Relaxed structures: F-43m AlSb(110) on P4mm PbTiO3(210)

4 cells of AlSb(110) on 3 of PbTiO3(210), with [1-10] along [1-20]; the film is strained by +0.6% and −0.1% in the plane and −0.1% along its normal. The learned potential PET-MAD placed the film on the substrate, for up to three pairs of terminations. DFT then relaxed up to 6 Å on each side of the interface, with the rest of the substrate held and the rest of the film rigid, and the same atoms of each slab alone.

The strained slab of F-43m AlSb(110) alone (44 Al and 44 Sb atoms), relaxed in r2SCAN+rVV10:
88
Lattice="0 8.7102 0 -12.3988 0 0 0 0 35.84" pbc="T T F"
Sb -8.713 0.842 6.789
Sb -2.514 0.843 6.789
Sb -8.713 5.197 6.789
Sb -2.514 5.197 6.789
Al -7.444 3.02 7.588
Al -1.245 3.02 7.588
Al -7.445 7.375 7.588
Al -1.245 7.375 7.587
Al -10.036 0.842 9.124
Al -3.836 0.843 9.124
Al -10.036 5.197 9.124
Al -3.836 5.198 9.124
Sb -11.594 3.02 9.243
Sb -5.394 3.02 9.243
Sb -11.594 7.375 9.243
Sb -5.394 7.375 9.243
Sb -8.542 0.842 11.368
Sb -2.342 0.842 11.368
Al -6.981 3.019 11.41
Al -0.782 3.019 11.41
Sb -8.541 5.197 11.368
Sb -2.342 5.197 11.368
Al -6.981 7.375 11.41
Al -0.782 7.375 11.41
Al -10.07 0.84 13.565
Al -3.871 0.84 13.565
Sb -11.62 3.018 13.565
Sb -5.42 3.018 13.565
Al -10.07 5.195 13.565
Al -3.871 5.195 13.565
Sb -11.62 7.373 13.565
Sb -5.42 7.373 13.565
Sb -8.52 0.84 15.742
Sb -2.321 0.84 15.742
Al -6.97 3.018 15.742
Al -0.771 3.018 15.742
Sb -8.52 5.195 15.742
Sb -2.321 5.195 15.742
Al -6.97 7.373 15.742
Al -0.771 7.373 15.742
Al -10.07 0.84 17.918
Al -3.871 0.84 17.918
Sb -11.62 3.018 17.918
Sb -5.42 3.018 17.918
Al -10.07 5.195 17.918
Al -3.871 5.195 17.918
Sb -11.62 7.373 17.918
Sb -5.42 7.373 17.918
Sb -8.52 0.84 20.095
Sb -2.321 0.84 20.095
Al -6.97 3.018 20.095
Al -0.771 3.018 20.095
Sb -8.52 5.195 20.095
Sb -2.321 5.195 20.095
Al -6.97 7.373 20.095
Al -0.771 7.373 20.095
Al -10.07 0.84 22.271
Al -3.871 0.84 22.271
Sb -11.62 3.018 22.271
Sb -5.42 3.018 22.271
Al -10.07 5.195 22.271
Al -3.871 5.195 22.271
Sb -11.62 7.373 22.271
Sb -5.42 7.373 22.271
Al -6.987 3.027 24.428
Al -0.788 3.027 24.428
Al -6.987 7.383 24.428
Al -0.788 7.383 24.428
Sb -8.545 0.85 24.468
Sb -2.345 0.85 24.468
Sb -8.545 5.205 24.468
Sb -2.345 5.205 24.468
Sb -11.594 3.034 26.584
Sb -5.395 3.034 26.584
Sb -11.594 7.389 26.584
Sb -5.395 7.389 26.584
Al -10.04 0.857 26.716
Al -3.84 0.857 26.716
Al -10.04 5.212 26.716
Al -3.84 5.212 26.716
Al -7.446 3.035 28.235
Al -1.247 3.035 28.235
Al -7.446 7.39 28.235
Al -1.247 7.39 28.235
Sb -8.704 0.857 29.034
Sb -2.504 0.857 29.034
Sb -8.704 5.212 29.034
Sb -2.504 5.212 29.034

The interface (44 Al, 99 O, 33 Pb, 44 Sb and 33 Ti atoms), relaxed in r2SCAN+rVV10:
253
Lattice="0 8.7102 0 -12.3988 0 0 0 0 56" pbc="T T F"
O -11.85 2.516 6.641
O -7.717 2.516 6.641
O -3.584 2.516 6.641
O -10.011 7.176 7.033
O -5.878 7.176 7.033
O -1.745 7.176 7.033
Ti -10.14 2.722 7.098
Ti -6.008 2.722 7.098
Ti -1.875 2.722 7.098
Pb -12.296 8.415 7.685
Pb -8.164 8.415 7.685
Pb -4.031 8.415 7.685
O -9.956 4.346 7.771
O -5.823 4.346 7.771
O -1.69 4.346 7.771
O -9.893 1.66 8.518
O -5.76 1.66 8.518
O -1.627 1.66 8.518
Ti -10.187 6.16 8.477
Ti -6.054 6.16 8.477
Ti -1.921 6.16 8.477
O -12.001 6.185 8.677
O -7.868 6.185 8.677
O -3.735 6.185 8.677
Pb -12.363 3.622 9.629
Pb -8.23 3.622 9.629
Pb -4.097 3.622 9.629
O -9.836 7.834 9.571
O -5.703 7.834 9.571
O -1.57 7.834 9.571
O -11.933 0.871 10.334
O -7.8 0.871 10.334
O -3.667 0.871 10.334
Ti -10.168 0.823 10.374
Ti -6.035 0.823 10.374
Ti -1.902 0.823 10.374
O -9.842 5.187 10.393
O -5.709 5.187 10.393
O -1.576 5.187 10.393
O -9.831 2.607 11.21
O -5.698 2.607 11.21
O -1.565 2.607 11.21
Pb -8.265 6.95 11.202
Pb -4.132 6.95 11.202
Pb 0.001 6.95 11.202
O -9.856 0 12.112
O -5.723 0 12.112
O -1.59 0 12.112
O -11.956 4.355 12.112
Ti -10.168 4.355 12.112
O -7.822 4.355 12.112
Ti -6.035 4.355 12.112
O -3.69 4.355 12.112
Ti -1.902 4.355 12.112
Pb -12.383 1.742 12.983
Pb -8.25 1.742 12.983
Pb -4.117 1.742 12.983
O -9.856 6.097 12.983
O -5.723 6.097 12.983
O -1.59 6.097 12.983
O -9.856 3.484 13.854
O -5.723 3.484 13.854
O -1.59 3.484 13.854
O -11.956 7.839 13.854
Ti -10.168 7.839 13.854
O -7.822 7.839 13.854
Ti -6.035 7.839 13.854
O -3.69 7.839 13.854
Ti -1.902 7.839 13.854
O -9.856 0.871 14.725
O -5.723 0.871 14.725
O -1.59 0.871 14.725
Pb -12.383 5.226 14.725
Pb -8.25 5.226 14.725
Pb -4.117 5.226 14.725
O -11.956 2.613 15.596
Ti -10.168 2.613 15.596
O -7.822 2.613 15.596
Ti -6.035 2.613 15.596
O -3.69 2.613 15.596
Ti -1.902 2.613 15.596
O -9.856 6.968 15.596
O -5.723 6.968 15.596
O -1.59 6.968 15.596
Pb -12.383 0 16.468
Pb -8.25 0 16.468
Pb -4.117 0 16.468
O -9.856 4.355 16.468
O -5.723 4.355 16.468
O -1.59 4.355 16.468
O -9.856 1.742 17.338
O -5.723 1.742 17.338
O -1.59 1.742 17.338
O -11.956 6.097 17.338
Ti -10.168 6.097 17.338
O -7.822 6.097 17.338
Ti -6.035 6.097 17.338
O -3.69 6.097 17.338
Ti -1.902 6.097 17.338
Pb -12.383 3.484 18.209
Pb -8.25 3.484 18.209
Pb -4.117 3.484 18.209
O -9.856 7.839 18.209
O -5.723 7.839 18.209
O -1.59 7.839 18.209
O -11.956 0.871 19.081
Ti -10.168 0.871 19.081
O -7.822 0.871 19.081
Ti -6.035 0.871 19.081
O -3.69 0.871 19.081
Ti -1.902 0.871 19.081
O -9.856 5.226 19.081
O -5.723 5.226 19.081
O -1.59 5.226 19.081
O -9.883 2.628 19.947
O -5.723 2.619 19.899
Pb -12.379 6.965 19.942
Pb -8.248 6.953 19.919
O -1.577 2.627 19.997
Pb -4.137 6.938 19.977
O -7.843 4.338 20.75
O -5.744 0.033 20.818
O -1.554 0.044 20.829
O -9.857 0.069 20.849
Ti -10.127 4.36 20.816
Ti -6.071 4.372 20.816
O -3.707 4.364 20.793
Ti -1.957 4.37 20.814
O -11.901 4.349 20.937
Pb -12.35 1.655 21.632
Pb -8.145 1.71 21.608
Pb -4.119 1.697 21.622
O -9.826 6.11 21.628
O -5.836 6.091 21.65
O -1.537 6.103 21.609
O -5.863 3.349 22.463
O -3.692 7.767 22.515
O -9.761 3.507 22.632
Ti -10.103 7.72 22.573
Ti -1.896 7.717 22.579
O -11.938 7.82 22.579
Ti -6.048 7.756 22.556
O -7.87 8.018 22.643
O -1.672 3.634 22.681
O -5.564 0.735 23.456
Pb -0.008 5.205 23.453
O -1.61 0.846 23.606
O -10.027 0.774 23.738
Pb -8.216 5.137 23.819
Ti -6.001 2.581 24.139
O -7.753 2.074 24.223
O -3.804 2.504 24.18
Ti -10.192 2.595 24.184
Ti -2.012 2.596 24.184
O -11.943 2.736 24.219
Pb -4.348 5.264 24.21
O -9.783 6.911 24.207
O -1.577 6.909 24.194
O -5.861 7.019 24.257
Pb -4.028 8.525 24.894
Pb -8.125 8.61 24.95
Pb -12.191 8.405 24.979
O -6.056 4.091 25.088
O -9.414 3.853 25.42
O -1.841 3.415 25.83
Al -9.591 3.909 27.167
Al -2.759 3.662 27.289
Sb -4.296 5.93 27.342
Sb -11.082 6.113 27.264
Sb -10.906 1.608 27.401
Sb -4.66 1.701 27.371
Al -9.649 8.138 28.072
Al -3.345 8.232 28.156
Sb -7.768 3.865 29.299
Al -6.01 5.879 29.413
Al -6.166 1.734 29.546
Sb -1.408 3.785 29.591
Al -12.284 5.969 29.613
Sb -7.51 8.121 29.576
Al -12.217 1.681 29.692
Sb -1.327 8.21 29.779
Sb -4.581 1.673 31.723
Al -9.103 3.846 31.666
Al -2.981 3.817 31.742
Sb -4.568 5.967 31.702
Al -9.133 8.142 31.743
Sb -10.627 1.65 31.801
Sb -10.704 5.982 31.761
Al -3.055 8.177 31.809
Al -12.268 1.64 33.919
Al -6.068 1.64 33.919
Sb -7.618 3.818 33.919
Sb -1.419 3.818 33.919
Al -12.268 5.995 33.919
Al -6.068 5.995 33.919
Sb -7.618 8.173 33.919
Sb -1.419 8.173 33.919
Sb -10.718 1.64 36.096
Sb -4.519 1.64 36.096
Al -9.168 3.818 36.096
Al -2.969 3.818 36.096
Sb -10.718 5.995 36.096
Sb -4.519 5.995 36.096
Al -9.168 8.173 36.096
Al -2.969 8.173 36.096
Al -12.268 1.64 38.272
Al -6.068 1.64 38.272
Sb -7.618 3.818 38.272
Sb -1.419 3.818 38.272
Al -12.268 5.995 38.272
Al -6.068 5.995 38.272
Sb -7.618 8.173 38.272
Sb -1.419 8.173 38.272
Sb -10.718 1.64 40.449
Sb -4.519 1.64 40.449
Al -9.168 3.818 40.449
Al -2.969 3.818 40.449
Sb -10.718 5.995 40.449
Sb -4.519 5.995 40.449
Al -9.168 8.173 40.449
Al -2.969 8.173 40.449
Al -12.268 1.64 42.626
Al -6.068 1.64 42.626
Sb -7.618 3.818 42.626
Sb -1.419 3.818 42.626
Al -12.268 5.995 42.626
Al -6.068 5.995 42.626
Sb -7.618 8.173 42.626
Sb -1.419 8.173 42.626
Sb -10.743 1.65 44.822
Sb -4.543 1.65 44.822
Al -9.185 3.828 44.782
Al -2.986 3.828 44.782
Sb -10.743 6.005 44.822
Sb -4.543 6.005 44.822
Al -9.185 8.183 44.782
Al -2.986 8.183 44.782
Sb -7.592 3.834 46.938
Sb -1.393 3.834 46.938
Sb -7.592 8.19 46.938
Sb -1.393 8.19 46.938
Al -12.238 1.657 47.07
Al -6.038 1.657 47.07
Al -12.238 6.013 47.07
Al -6.038 6.013 47.07
Al -9.644 3.835 48.589
Al -3.445 3.835 48.589
Al -9.644 8.19 48.589
Al -3.445 8.19 48.589
Sb -10.902 1.657 49.388
Sb -4.702 1.657 49.388
Sb -10.902 6.012 49.388
Sb -4.702 6.012 49.388
